Relaxed structures from a DFT study of an O vacancy near the interface of amorphous HfO2 on monolayer WS2

They can include metastable forms and reference structures, such as a clean host or a free molecule. Learned potentials proposed many of the starting structures, and made any amorphous part.

A periodic cell (H8Hf46O95S32W16, charge +1, net moment 1 μB), relaxed in r2SCAN+rVV10:
197
Lattice="12.6808 0 0 0 10.9819 0 0 0 19.6542" pbc="T T T"
S 0.019 9.897 1.405
S 1.576 1.666 1.476
S 4.724 1.669 1.509
S 7.873 1.654 1.474
S 11.079 1.664 1.462
S 3.17 4.413 1.505
S 6.313 4.393 1.51
S 9.5 4.374 1.471
S 12.672 4.389 1.466
S 1.577 7.139 1.473
S 7.878 7.138 1.483
S 11.063 7.128 1.451
S 4.717 7.177 1.534
S 3.17 9.903 1.484
S 6.322 9.923 1.49
S 9.486 9.902 1.452
W 9.483 0.749 3.014
W 12.654 0.714 3.009
W 7.925 3.49 3.046
W 11.077 3.481 3.04
W 9.466 6.202 3.021
W 12.662 6.224 3.018
W 1.559 8.979 3.018
W 7.884 8.978 3.033
W 11.127 9.001 2.982
W 3.141 0.746 3.055
W 6.307 0.736 3.069
W 1.581 3.501 3.052
W 4.726 3.488 3.076
W 3.139 6.225 3.072
W 6.311 6.233 3.066
W 4.762 9.012 3.072
S 11.053 7.157 4.531
S 9.513 9.877 4.544
S 11.071 1.636 4.582
S 1.526 1.65 4.581
S 4.719 1.655 4.635
S 7.912 1.656 4.611
S 6.331 4.397 4.618
S 9.505 4.398 4.619
S 12.655 4.411 4.6
S 1.549 7.156 4.597
S 4.733 7.162 4.629
S 7.914 7.152 4.597
S 3.132 9.894 4.61
S 6.347 9.901 4.649
S 12.678 9.882 4.58
S 3.153 4.404 4.653
H 11.587 7.345 6.632
H 9.419 10.601 6.614
H 6.323 5.267 7.05
H 9.114 3.122 7.281
O 12.313 7.431 7.275
O 2.335 1.731 7.401
O 12.013 2.726 7.415
O 6.78 6.039 7.404
O 11.931 10.69 7.44
O 9.324 0.039 7.488
O 3.664 6.498 7.591
O 1.586 4.679 7.686
O 4.386 9.59 7.749
O 5.303 3.715 7.862
O 1.973 9.698 8.005
O 5.365 0.908 8.189
Hf 11.018 1.251 8.167
O 8.975 2.781 8.183
Hf 3.305 0.341 8.279
Hf 3.576 4.662 8.302
O 10.907 5.154 8.336
Hf 0.026 9.18 8.341
Hf 1.021 2.81 8.44
O 7.603 8.69 8.479
Hf 0.084 5.788 8.592
Hf 3.263 8.082 8.61
Hf 6.607 2.526 8.671
Hf 6.045 9.934 8.8
O 1.32 7.418 9.117
Hf 7.041 6.708 9.174
Hf 9.133 9.846 9.231
O 10.743 8.675 9.319
O 0.087 1.342 9.524
O 5.299 7.89 9.516
O 7.497 0.297 9.609
O 2.866 3.151 9.622
O 7.434 4.38 9.641
Hf 9.566 4.538 9.577
O 8.962 6.54 9.577
O 10.219 0.453 9.936
O 0.436 4.228 9.942
O 2.865 0.244 10.24
O 3.648 5.519 10.165
O 0.393 9.684 10.296
O 5.77 2.511 10.467
O 12.161 6.569 10.485
O 10.879 3.224 10.58
O 5.404 10.408 10.593
O 3.066 8.306 10.744
Hf 10.226 7.415 11.011
O 8.659 8.968 11.056
Hf 0.921 0.547 11.181
O 8.26 2.313 11.169
O 6.436 6.138 11.163
Hf 0.839 7.961 11.201
Hf 4.58 6.911 11.35
O 10.208 5.393 11.392
Hf 6.582 0.937 11.454
Hf 10.166 1.682 11.483
Hf 2.865 3.941 11.495
Hf 6.762 4.058 11.648
Hf 12.119 4.698 11.695
Hf 3.806 10.105 11.806
O 1.448 5.356 12.002
O 1.7 2.255 12.109
O 11.624 8.277 12.217
O 11.932 0.764 12.336
O 4.789 4.183 12.287
O 5.098 8.585 12.528
O 1.888 10.217 12.476
O 4.746 0.596 12.773
O 9.22 7.305 13.046
O 1.486 7.834 13.046
Hf 8.184 9.152 13
O 8.17 4.567 13.054
O 3.663 6.485 13.119
O 7.242 10.884 13.093
O 6.646 2.441 13.156
O 9.678 1.593 13.421
O 12.159 3.506 13.362
O 12.096 6.07 13.607
O 9.888 9.794 13.562
O 2.72 3.938 13.724
Hf 1.738 6.014 14.019
Hf 11.118 0.29 14.242
Hf 1.215 2.537 14.17
O 5.923 5.863 14.163
Hf 11.011 7.837 14.174
Hf 8.412 2.924 14.363
Hf 7.951 6.172 14.433
Hf 4.898 7.661 14.38
Hf 1.52 9.399 14.412
Hf 5.847 0.833 14.49
Hf 4.587 4.34 14.483
O 7.055 8.196 14.462
O 1.599 0.498 14.685
O 12.166 9.501 14.662
O 3.486 9.106 14.844
O 4.635 2.32 15.151
Hf 11.457 4.701 15.167
O 9.87 6.042 15.17
O 0.842 4.511 15.317
O 12.331 1.736 15.399
O 1.351 7.484 15.384
O 10.067 3.208 15.515
O 7.652 4.436 15.531
O 3.407 5.791 15.452
O 7.406 1.669 15.597
O 5.66 10.221 15.667
O 10.073 0.482 15.88
O 9.762 8.627 15.896
O 2.141 2.542 16.139
O 11.863 6.659 16.214
O 5.123 7.724 16.389
O 7.735 6.821 16.5
O 5.179 4.374 16.581
Hf 6.985 8.789 16.69
O 1.549 9.627 16.654
Hf 1.167 0.682 16.761
Hf 3.8 9.464 16.89
Hf 11.094 2.054 17.103
Hf 4.117 2.402 17.145
Hf 10.049 7.04 17.13
O 11.711 4.113 17.16
Hf 0.716 7.714 17.24
O 7.978 10.444 17.189
O 3.229 0.476 17.332
Hf 1.109 3.945 17.316
O 11.97 0.065 17.431
Hf 7.099 4.978 17.383
Hf 10.145 10.124 17.433
Hf 3.688 5.953 17.454
Hf 7.627 1.451 17.604
O 1.485 5.904 17.8
O 2.954 7.869 17.811
O 11.477 8.382 17.946
O 5.683 1.539 17.965
O 0.395 2.188 18.03
O 3.119 3.975 18.044
O 7.798 3.348 18.122
O 5.542 9.323 18.178
O 9.65 1.172 18.252
O 9.038 5.608 18.254
O 8.809 8.427 18.269
O 5.534 5.959 18.507
H 9.416 4.896 18.788
H 5.747 10.064 18.766
H 8.663 8.184 19.195
H 5.63 6.554 19.268

A periodic cell (H8Hf46O95S32W16, charge +1, net moment 1 μB), relaxed in r2SCAN+rVV10:
197
Lattice="12.6808 0 0 0 10.9819 0 0 0 19.6542" pbc="T T T"
S 7.675 1.478 1.447
S 1.377 1.46 1.54
S 4.528 1.467 1.538
S 6.12 4.199 1.519
S 9.322 4.179 1.523
S 12.48 4.181 1.536
S 1.39 6.94 1.515
S 10.901 6.922 1.479
S 4.532 6.975 1.542
S 7.716 6.954 1.487
S 2.98 9.713 1.521
S 6.133 9.724 1.529
S 9.337 9.735 1.514
S 12.517 9.701 1.493
S 10.888 1.45 1.569
S 2.953 4.198 1.556
W 7.721 8.786 3.05
W 10.953 8.75 3.038
W 2.951 0.549 3.108
W 12.499 0.509 3.097
W 6.148 0.574 3.089
W 9.195 0.612 3.078
W 1.375 3.282 3.122
W 4.545 3.294 3.103
W 7.71 3.272 3.069
W 10.891 3.293 3.115
W 2.967 6.034 3.1
W 6.14 6.045 3.07
W 9.298 6.033 3.053
W 12.476 6.027 3.076
W 1.398 8.773 3.072
W 4.559 8.802 3.093
S 6.145 4.22 4.637
S 9.287 4.218 4.649
S 1.386 6.947 4.648
S 10.874 6.941 4.609
S 4.57 6.961 4.644
S 7.73 6.97 4.614
S 9.333 9.684 4.561
S 12.502 9.658 4.627
S 1.359 1.443 4.672
S 10.847 1.435 4.677
S 4.549 1.462 4.665
S 7.674 1.502 4.701
S 2.977 4.213 4.681
S 12.471 4.22 4.669
S 2.97 9.687 4.657
S 6.161 9.704 4.651
H 8.931 10.319 6.501
H 11.463 7.474 6.779
H 8.851 3.366 7.159
H 6.305 5.258 7.194
O 2.545 2.082 7.338
O 12.254 7.561 7.333
O 8.972 10.873 7.303
O 6.805 6.062 7.405
O 11.758 10.714 7.374
O 11.945 2.659 7.507
Hf 10.614 1.282 7.56
O 3.658 6.556 7.631
O 1.56 4.774 7.668
O 4.308 9.756 7.844
O 5.329 3.808 7.863
O 8.838 2.816 7.966
O 1.92 9.799 7.976
O 5.287 1.008 8.303
Hf 3.558 4.677 8.279
O 10.925 5.198 8.306
Hf 3.131 0.505 8.361
Hf 1.014 2.865 8.4
Hf 12.674 9.333 8.38
O 7.577 8.776 8.51
Hf 0.096 5.875 8.587
Hf 3.257 8.168 8.618
Hf 6.587 2.565 8.67
Hf 6.005 10.048 8.843
O 1.328 7.508 9.102
Hf 7.064 6.802 9.153
Hf 9.114 9.951 9.203
O 0.974 1.104 9.31
O 10.74 8.799 9.358
O 10.255 0.698 9.518
O 5.295 7.941 9.497
O 7.52 0.422 9.577
O 2.884 3.217 9.648
O 7.508 4.411 9.641
Hf 9.607 4.612 9.59
O 8.996 6.616 9.561
O 0.427 4.26 9.909
O 3.693 5.543 10.158
O 3.121 0.2 10.369
O 0.428 9.719 10.351
O 5.815 2.587 10.51
O 12.194 6.624 10.483
O 10.929 3.287 10.627
O 5.61 10.369 10.725
O 3.104 8.321 10.769
Hf 10.253 7.504 10.999
O 6.497 6.196 11.126
O 8.704 9.11 11.055
Hf 1.118 0.554 11.203
O 8.324 2.353 11.154
Hf 0.895 7.991 11.197
Hf 10.224 1.667 11.317
Hf 4.624 6.93 11.328
O 10.251 5.468 11.367
Hf 6.65 1.02 11.481
Hf 2.945 3.994 11.497
Hf 6.83 4.133 11.638
Hf 12.166 4.748 11.697
Hf 3.948 10.103 11.895
O 1.5 5.392 11.987
O 1.793 2.292 12.138
O 11.975 0.786 12.16
O 11.66 8.326 12.206
O 4.863 4.273 12.29
O 5.23 8.558 12.548
O 2.007 10.237 12.511
O 4.837 0.649 12.818
O 8.259 4.632 13.036
O 9.261 7.377 13.022
Hf 8.214 9.224 13.006
O 7.338 0.001 13.138
O 3.708 6.537 13.109
O 1.515 7.873 13.056
O 6.711 2.531 13.168
O 9.787 1.671 13.306
O 12.273 3.566 13.369
O 9.937 9.856 13.545
O 12.159 6.127 13.608
O 2.807 4.001 13.734
Hf 1.808 6.061 14.01
Hf 11.187 0.373 14.145
Hf 11.068 7.91 14.143
Hf 1.315 2.595 14.177
O 6.014 5.894 14.154
Hf 8.516 2.972 14.311
Hf 8.039 6.224 14.429
Hf 4.957 7.658 14.39
Hf 1.587 9.438 14.421
Hf 5.941 0.891 14.521
Hf 4.678 4.374 14.479
O 7.129 8.25 14.492
O 12.233 9.576 14.608
O 1.7 0.544 14.684
O 3.57 9.137 14.822
O 4.715 2.374 15.166
Hf 11.547 4.757 15.164
O 9.962 6.108 15.153
O 0.935 4.569 15.329
O 12.424 1.772 15.365
O 3.517 5.866 15.444
O 1.418 7.521 15.392
O 10.166 3.249 15.473
O 7.765 4.48 15.516
O 7.516 1.74 15.589
O 5.718 10.28 15.682
O 10.178 0.525 15.81
O 9.868 8.666 15.871
O 2.233 2.592 16.145
O 11.955 6.656 16.271
O 5.203 7.765 16.406
O 7.83 6.868 16.504
O 5.276 4.426 16.582
O 1.628 9.668 16.646
Hf 1.252 0.725 16.746
Hf 7.058 8.832 16.685
Hf 3.88 9.515 16.873
Hf 11.187 2.091 17.061
Hf 10.139 7.083 17.128
O 8.063 10.492 17.139
Hf 4.201 2.447 17.155
O 11.797 4.133 17.151
Hf 0.801 7.746 17.25
O 3.308 0.52 17.336
Hf 1.198 3.992 17.318
O 12.054 0.111 17.407
Hf 7.196 5.016 17.365
Hf 10.236 10.17 17.365
Hf 3.789 6.011 17.455
Hf 7.715 1.499 17.593
O 1.586 5.944 17.817
O 3.037 7.92 17.812
O 11.56 8.435 17.939
O 5.766 1.567 17.959
O 0.486 2.227 18.019
O 3.218 4.029 18.049
O 7.872 3.39 18.133
O 9.736 1.214 18.203
O 9.146 5.631 18.245
O 8.898 8.484 18.25
O 5.614 9.406 18.172
O 5.645 6.003 18.51
H 5.8 10.212 18.674
H 9.52 4.901 18.755
H 5.785 6.617 19.243
H 8.804 8.359 19.203

A periodic cell (H8Hf46O95S32W16, charge +2), relaxed in r2SCAN+rVV10:
197
Lattice="12.6808 0 0 0 10.9819 0 0 0 19.6542" pbc="T T T"
S 1.384 1.443 1.542
S 4.532 1.448 1.533
S 7.713 1.442 1.501
S 10.908 1.452 1.543
S 6.126 4.176 1.517
S 9.325 4.168 1.521
S 12.493 4.174 1.532
S 1.392 6.931 1.517
S 4.535 6.949 1.535
S 7.717 6.929 1.49
S 10.907 6.917 1.49
S 2.974 9.694 1.522
S 6.129 9.696 1.53
S 9.323 9.701 1.502
S 12.503 9.694 1.5
S 2.961 4.182 1.554
W 10.916 8.756 3.043
W 2.962 0.529 3.108
W 6.132 0.535 3.086
W 9.3 0.537 3.073
W 12.482 0.519 3.1
W 1.383 3.267 3.119
W 4.553 3.272 3.102
W 7.721 3.272 3.069
W 10.901 3.279 3.106
W 2.97 6.02 3.1
W 6.139 6.02 3.07
W 9.306 6.018 3.054
W 12.488 6.015 3.079
W 1.392 8.762 3.077
W 4.555 8.773 3.091
W 7.72 8.762 3.053
S 7.713 1.449 4.638
S 6.15 4.197 4.641
S 9.297 4.203 4.641
S 4.571 6.938 4.645
S 7.728 6.942 4.616
S 10.881 6.932 4.607
S 6.154 9.679 4.649
S 9.319 9.651 4.581
S 12.485 9.654 4.63
S 1.366 1.427 4.668
S 4.555 1.442 4.668
S 10.867 1.437 4.67
S 2.982 4.195 4.68
S 12.479 4.205 4.667
S 1.387 6.936 4.652
S 2.967 9.67 4.659
H 8.969 10.243 6.584
H 11.39 7.473 6.893
H 8.699 3.317 7.025
O 2.486 2.072 7.308
H 6.351 5.214 7.348
O 8.981 10.86 7.333
O 12.225 7.59 7.368
O 11.724 10.771 7.415
O 11.906 2.688 7.545
O 6.929 5.994 7.465
Hf 10.554 1.333 7.618
O 3.659 6.597 7.568
O 8.676 2.653 7.735
O 1.548 4.794 7.674
O 5.362 3.872 7.916
O 4.283 9.785 7.851
O 1.903 9.828 7.969
O 5.238 1.049 8.323
Hf 3.552 4.725 8.252
O 10.957 5.258 8.304
Hf 3.081 0.532 8.389
Hf 0.998 2.89 8.404
Hf 12.664 9.374 8.385
O 7.566 8.889 8.499
Hf 0.123 5.915 8.635
Hf 3.265 8.17 8.629
Hf 6.6 2.563 8.692
Hf 5.967 10.123 8.837
Hf 7.078 6.966 9.109
O 1.336 7.559 9.101
O 1.02 1.134 9.337
Hf 9.101 10.03 9.275
O 10.715 8.874 9.392
O 5.277 7.952 9.476
O 7.472 0.538 9.597
O 10.187 0.798 9.575
O 2.908 3.217 9.606
O 8.984 6.701 9.608
O 7.72 4.134 9.744
Hf 9.666 4.758 9.656
O 0.412 4.268 9.942
O 3.549 5.624 10.082
O 0.414 9.756 10.347
O 3.14 0.158 10.403
O 12.244 6.68 10.525
O 5.83 2.602 10.578
O 10.835 3.341 10.732
O 5.623 10.318 10.738
O 3.123 8.293 10.802
O 6.552 6.157 10.966
Hf 10.28 7.604 11.052
O 8.689 9.211 11.118
Hf 1.149 0.551 11.227
Hf 0.935 8.056 11.219
Hf 4.649 6.814 11.332
Hf 10.226 1.685 11.442
O 10.292 5.581 11.399
Hf 6.569 0.994 11.514
Hf 2.928 3.985 11.459
O 8.25 2.231 11.635
Hf 6.838 4.163 11.657
Hf 12.177 4.782 11.765
Hf 3.963 10.005 11.917
O 1.815 2.283 12.143
O 4.826 4.542 12.093
O 1.516 5.32 12.06
O 11.988 0.771 12.168
O 11.678 8.386 12.247
O 5.288 8.48 12.532
O 1.999 10.159 12.504
O 4.861 0.594 12.835
O 8.33 4.641 13.008
O 9.264 7.432 13.045
O 3.666 6.624 13.09
O 1.447 7.822 13.101
Hf 8.236 9.291 13.092
O 7.36 0.102 13.213
O 9.946 1.693 13.441
O 6.39 2.88 13.416
O 12.298 3.536 13.386
O 12.115 6.089 13.583
O 9.971 9.895 13.598
O 2.972 3.899 13.736
Hf 1.908 6.033 14.041
O 6.056 5.861 14.057
Hf 11.296 0.349 14.203
Hf 1.37 2.595 14.195
Hf 8.518 2.945 14.244
Hf 11.098 7.881 14.182
Hf 4.885 4.164 14.427
Hf 8.064 6.219 14.416
Hf 4.957 7.583 14.396
Hf 1.616 9.392 14.44
O 7.14 8.262 14.532
Hf 5.913 0.83 14.594
O 1.649 0.52 14.676
O 12.267 9.516 14.693
O 3.617 9.147 14.798
Hf 11.559 4.72 15.145
O 9.975 6.082 15.159
O 4.643 2.22 15.259
O 0.985 4.538 15.305
O 12.443 1.806 15.41
O 3.631 5.849 15.397
O 1.528 7.483 15.426
O 10.126 3.264 15.497
O 7.782 4.459 15.476
O 7.523 1.712 15.554
O 10.225 0.508 15.842
O 5.715 10.26 15.762
O 9.868 8.64 15.889
O 2.239 2.551 16.184
O 11.978 6.702 16.19
O 5.211 7.728 16.42
O 5.33 4.318 16.541
O 7.837 6.824 16.502
Hf 7.078 8.783 16.709
O 1.661 9.649 16.653
Hf 1.26 0.711 16.772
Hf 3.897 9.49 16.888
Hf 11.187 2.091 17.075
O 11.815 4.15 17.14
Hf 10.159 7.048 17.119
O 8.09 10.453 17.133
Hf 4.214 2.405 17.219
Hf 0.822 7.731 17.246
Hf 1.216 3.974 17.318
Hf 7.226 4.959 17.33
O 12.081 0.092 17.439
O 3.31 0.488 17.401
Hf 3.814 6.006 17.401
Hf 10.259 10.144 17.378
Hf 7.748 1.466 17.547
O 1.589 5.93 17.799
O 3.063 7.894 17.836
O 5.816 1.529 17.998
O 0.477 2.229 18.05
O 3.242 4.034 18.041
O 11.57 8.39 17.959
O 7.933 3.35 18.116
O 9.747 1.172 18.228
O 5.63 9.37 18.204
O 9.162 5.611 18.255
O 8.894 8.438 18.255
O 5.66 5.934 18.479
H 5.821 10.218 18.633
H 9.543 4.848 18.706
H 5.812 6.594 19.169
H 8.777 8.21 19.185

A periodic cell (H8Hf46O95S32W16, charge +1, net moment 1 μB), relaxed in r2SCAN+rVV10:
197
Lattice="12.6808 0 0 0 10.9819 0 0 0 19.6542" pbc="T T T"
S 12.589 9.929 1.439
S 1.457 1.689 1.504
S 4.604 1.697 1.511
S 7.776 1.674 1.477
S 10.977 1.684 1.484
S 3.047 4.444 1.527
S 6.201 4.407 1.505
S 9.394 4.391 1.486
S 12.559 4.419 1.487
S 1.456 7.178 1.492
S 4.604 7.194 1.518
S 7.777 7.166 1.495
S 10.945 7.175 1.493
S 3.046 9.928 1.504
S 6.21 9.936 1.496
S 9.381 9.914 1.479
W 12.545 0.738 3.048
W 9.376 0.764 3.026
W 9.347 6.208 3.042
W 12.549 6.254 3.041
W 11.026 9.055 3.032
W 3.032 0.773 3.072
W 6.197 0.76 3.062
W 1.46 3.526 3.074
W 4.621 3.517 3.085
W 7.807 3.511 3.053
W 10.969 3.504 3.06
W 6.197 6.248 3.056
W 3.03 6.267 3.08
W 1.444 9.011 3.054
W 4.644 9.026 3.073
W 7.77 9.004 3.054
S 1.429 1.679 4.615
S 4.619 1.683 4.639
S 7.797 1.672 4.599
S 10.948 1.663 4.601
S 6.222 4.426 4.629
S 9.385 4.407 4.636
S 12.54 4.44 4.621
S 1.438 7.177 4.615
S 4.635 7.183 4.624
S 7.788 7.166 4.603
S 10.933 7.184 4.557
S 3.034 9.921 4.629
S 6.223 9.93 4.65
S 9.385 9.913 4.593
S 3.042 4.441 4.658
S 12.575 9.919 4.653
H 11.609 7.321 6.585
H 9.159 0.194 6.709
H 7.872 6.481 6.931
O 3.279 6.762 7.202
O 12.123 2.527 7.267
O 12.301 7.415 7.267
H 8.281 2.126 7.361
O 2.405 1.727 7.516
O 7.863 3.005 7.525
O 9.043 0.575 7.598
O 4.912 3.968 7.608
O 1.31 4.751 7.65
O 7.769 6.019 7.777
O 4.353 9.539 7.819
O 11.213 10.372 7.824
O 10.765 5.231 7.977
O 1.883 9.702 8.037
Hf 3.31 4.989 8.066
O 5.354 0.92 8.189
Hf 11.005 1.373 8.324
O 7.778 8.8 8.304
Hf 12.652 9.13 8.348
Hf 3.295 0.269 8.363
Hf 1.02 2.834 8.418
Hf 6.078 2.824 8.562
Hf 9.085 4.472 8.636
Hf 3.194 8.035 8.634
Hf 12.519 5.758 8.656
Hf 6.111 9.926 8.737
Hf 9.35 9.937 9.104
O 1.147 7.423 9.223
O 9.923 2.773 9.306
O 10.711 8.43 9.423
O 0.074 1.355 9.518
Hf 7.435 7.091 9.525
O 5.558 7.951 9.503
O 2.771 3.508 9.582
O 7.163 4.3 9.642
O 3.659 6.111 9.662
O 7.549 0.017 9.849
O 0.098 4.082 9.873
O 9.136 5.986 10.078
O 10.238 0.362 10.16
O 2.764 0.289 10.288
O 0.282 9.712 10.276
O 5.185 10.453 10.431
O 5.495 2.517 10.561
O 12.065 6.378 10.67
O 3.079 8.338 10.788
O 8.498 8.594 10.828
Hf 10.27 7.36 11.066
Hf 0.817 0.504 11.208
Hf 0.822 8.037 11.248
Hf 6.44 0.902 11.328
O 6.655 6.34 11.292
Hf 4.655 6.829 11.283
Hf 9.963 1.987 11.379
O 7.962 2.338 11.441
Hf 3.07 3.621 11.537
Hf 6.753 4.167 11.634
O 10.559 3.812 11.66
Hf 12.328 4.592 11.836
O 4.763 4.716 11.751
Hf 3.772 10.059 11.804
O 1.736 5.033 12.033
O 1.858 2.063 12.186
O 11.641 8.318 12.212
O 11.883 0.925 12.298
O 5.25 8.625 12.437
O 1.756 10.008 12.411
O 4.752 0.578 12.762
Hf 8.087 9.121 12.828
O 8.239 4.606 13.032
O 9.261 7.269 12.997
O 7.233 10.928 12.99
O 3.742 6.664 13.115
O 1.402 7.605 13.065
O 9.598 1.534 13.333
O 6.267 2.907 13.448
O 11.901 5.949 13.431
O 9.795 9.742 13.45
O 12.498 3.429 13.512
O 3.158 3.711 13.778
Hf 2.075 5.884 14.044
Hf 11.056 0.254 14.079
O 5.98 5.831 14.149
Hf 1.447 2.418 14.249
Hf 11.023 7.794 14.159
Hf 8.454 2.939 14.282
Hf 5.03 7.697 14.303
Hf 8.015 6.149 14.408
O 7.176 8.192 14.407
Hf 1.539 9.253 14.403
Hf 5.883 0.762 14.487
O 12.184 9.477 14.574
O 1.763 0.361 14.703
Hf 4.978 4.095 14.702
O 3.547 9.075 14.767
Hf 11.586 4.641 15.083
O 9.914 5.96 15.175
O 1.044 4.483 15.333
O 12.446 1.584 15.37
O 4.688 2.078 15.406
O 10.14 3.177 15.388
O 1.549 7.339 15.385
O 7.48 1.622 15.512
O 7.646 4.398 15.526
O 3.603 5.647 15.488
O 5.736 10.145 15.603
O 10.155 0.433 15.814
O 9.862 8.569 15.854
O 11.953 6.655 16.052
O 2.219 2.409 16.227
O 5.211 7.713 16.331
O 7.811 6.791 16.492
O 1.587 9.496 16.623
O 5.297 4.216 16.734
Hf 7.053 8.744 16.67
Hf 1.202 0.554 16.753
Hf 3.851 9.343 16.855
Hf 11.174 1.983 17.016
O 11.792 4.055 17.08
Hf 10.143 6.968 17.087
O 8.055 10.396 17.127
Hf 0.799 7.595 17.212
Hf 4.166 2.196 17.335
Hf 1.181 3.852 17.326
O 3.259 0.321 17.44
Hf 7.209 4.947 17.412
Hf 10.211 10.067 17.365
O 12.023 10.943 17.425
Hf 7.725 1.407 17.529
Hf 3.754 5.828 17.476
O 1.545 5.807 17.83
O 3.048 7.76 17.801
O 11.581 8.239 17.919
O 0.404 2.101 18.006
O 5.814 1.376 18.053
O 7.89 3.292 18.102
O 3.175 3.873 18.1
O 5.604 9.321 18.135
O 9.722 1.116 18.18
O 8.92 8.387 18.231
O 9.142 5.564 18.253
O 5.624 5.969 18.486
H 5.778 10.149 18.61
H 9.516 4.865 18.806
H 5.718 6.621 19.197
H 8.81 8.172 19.168

A periodic cell (H8Hf46O95S32W16), relaxed in r2SCAN+rVV10:
197
Lattice="12.6808 0 0 0 10.9819 0 0 0 19.6542" pbc="T T T"
S 6.274 10.039 1.365
S 12.627 9.984 1.446
S 1.531 1.738 1.496
S 4.679 1.747 1.528
S 7.817 1.73 1.494
S 11.027 1.735 1.473
S 3.115 4.495 1.525
S 6.263 4.494 1.508
S 9.44 4.465 1.495
S 12.618 4.464 1.476
S 1.518 7.224 1.485
S 11.027 7.215 1.468
S 4.665 7.287 1.536
S 7.843 7.264 1.511
S 3.127 9.964 1.526
S 9.415 9.954 1.491
W 9.437 0.821 3.023
W 12.607 0.814 3.04
W 9.457 6.3 3.041
W 12.611 6.303 3.033
W 11.072 9.053 3.027
W 6.255 0.726 3.08
W 3.092 0.826 3.076
W 1.519 3.57 3.067
W 4.698 3.592 3.09
W 7.845 3.593 3.056
W 11.023 3.556 3.051
W 3.071 6.316 3.08
W 6.261 6.327 3.065
W 1.477 9.046 3.052
W 7.701 9.149 3.069
W 4.828 9.158 3.086
S 1.493 1.734 4.612
S 4.682 1.738 4.643
S 7.856 1.732 4.593
S 11.003 1.715 4.592
S 6.281 4.512 4.639
S 9.443 4.483 4.622
S 12.598 4.484 4.614
S 1.493 7.224 4.614
S 11.017 7.225 4.567
S 4.688 7.27 4.62
S 7.86 7.254 4.609
S 3.104 9.958 4.618
S 9.429 9.958 4.578
S 12.611 9.977 4.633
S 3.099 4.49 4.66
S 6.288 10.016 4.825
H 8.06 2.639 6.63
H 11.64 7.313 6.572
H 9.103 0.138 6.731
H 7.787 6.467 6.919
O 3.278 6.732 7.21
O 12.072 2.535 7.283
O 12.313 7.408 7.273
O 7.849 3.149 7.431
O 2.363 1.702 7.528
O 9.016 0.503 7.63
O 4.903 3.92 7.641
O 1.297 4.731 7.657
O 7.746 6.048 7.795
O 4.328 9.52 7.821
O 11.224 10.376 7.839
O 10.771 5.242 7.973
O 1.871 9.685 8.046
Hf 3.299 4.955 8.062
O 5.342 0.905 8.159
Hf 10.934 1.375 8.315
O 7.771 8.798 8.307
Hf 3.279 0.252 8.361
Hf 0.979 2.813 8.423
Hf 12.64 9.125 8.352
Hf 6.114 2.78 8.532
Hf 9.084 4.488 8.612
Hf 3.187 8.012 8.633
Hf 12.522 5.754 8.662
Hf 6.101 9.931 8.689
Hf 9.336 9.929 9.106
O 1.141 7.408 9.236
O 9.887 2.785 9.324
O 10.7 8.419 9.425
O 0.024 1.351 9.529
Hf 7.423 7.114 9.524
O 5.538 7.94 9.491
O 2.738 3.487 9.586
O 7.211 4.202 9.64
O 3.641 6.081 9.665
O 0.077 4.075 9.882
O 7.523 10.973 9.861
O 9.118 5.989 10.068
O 10.211 0.362 10.166
O 2.733 0.282 10.284
O 0.266 9.701 10.283
O 5.15 10.449 10.395
O 5.506 2.487 10.533
O 12.05 6.37 10.676
O 3.064 8.317 10.786
O 8.484 8.586 10.84
Hf 10.255 7.351 11.066
Hf 0.793 0.498 11.202
Hf 6.417 0.873 11.327
O 6.633 6.294 11.257
Hf 4.642 6.803 11.274
Hf 0.808 8.027 11.251
Hf 9.948 1.98 11.388
O 7.948 2.299 11.482
Hf 3.034 3.62 11.535
Hf 6.74 4.129 11.618
O 10.534 3.81 11.68
O 4.747 4.679 11.747
Hf 12.304 4.586 11.841
Hf 3.755 10.043 11.781
O 1.709 5.033 12.034
O 1.835 2.056 12.187
O 11.625 8.307 12.218
O 11.868 0.913 12.307
O 5.236 8.604 12.423
O 1.744 9.999 12.409
O 4.736 0.549 12.757
Hf 8.074 9.111 12.838
O 8.213 4.586 13.029
O 9.245 7.252 12.998
O 7.212 10.908 13.004
O 3.722 6.64 13.102
O 1.394 7.599 13.066
O 9.59 1.519 13.345
O 6.24 2.889 13.449
O 11.893 5.942 13.442
O 12.478 3.42 13.514
O 9.784 9.727 13.459
O 3.127 3.705 13.778
Hf 2.05 5.875 14.047
Hf 11.044 0.242 14.089
O 5.96 5.817 14.136
Hf 11.003 7.783 14.165
Hf 1.422 2.409 14.251
Hf 8.427 2.917 14.282
Hf 5.007 7.678 14.294
Hf 7.994 6.13 14.404
O 7.154 8.176 14.404
Hf 1.526 9.247 14.403
Hf 5.858 0.746 14.495
O 12.169 9.462 14.58
O 1.74 0.353 14.702
Hf 4.954 4.083 14.691
O 3.53 9.059 14.768
Hf 11.561 4.628 15.089
O 9.894 5.947 15.175
O 1.02 4.476 15.338
O 12.421 1.574 15.372
O 4.654 2.067 15.396
O 10.116 3.166 15.387
O 1.518 7.33 15.384
O 7.453 1.605 15.518
O 7.623 4.383 15.52
O 3.581 5.645 15.479
O 5.704 10.141 15.628
O 10.138 0.42 15.821
O 9.84 8.553 15.855
O 11.929 6.64 16.063
O 2.188 2.401 16.228
O 5.191 7.693 16.311
O 7.79 6.768 16.487
O 1.571 9.488 16.622
O 5.274 4.209 16.72
Hf 7.037 8.719 16.68
Hf 1.181 0.545 16.756
Hf 3.846 9.338 16.859
Hf 11.146 1.968 17.023
O 11.765 4.042 17.082
Hf 10.117 6.957 17.091
O 8.038 10.38 17.103
Hf 0.777 7.59 17.214
Hf 4.138 2.194 17.33
Hf 1.154 3.845 17.333
O 3.239 0.314 17.434
Hf 7.188 4.929 17.412
Hf 10.188 10.055 17.38
O 12.004 10.93 17.424
Hf 7.692 1.38 17.546
Hf 3.734 5.824 17.472
O 1.518 5.803 17.827
O 3.026 7.751 17.788
O 11.553 8.234 17.919
O 5.785 1.409 18.042
O 0.379 2.09 18.007
O 7.897 3.273 18.068
O 3.149 3.872 18.09
O 5.595 9.23 18.138
O 9.702 1.089 18.187
O 8.883 8.376 18.227
O 9.112 5.561 18.257
O 5.596 5.952 18.483
H 5.789 9.889 18.83
H 9.477 4.891 18.854
H 5.668 6.567 19.233
H 8.74 8.163 19.163
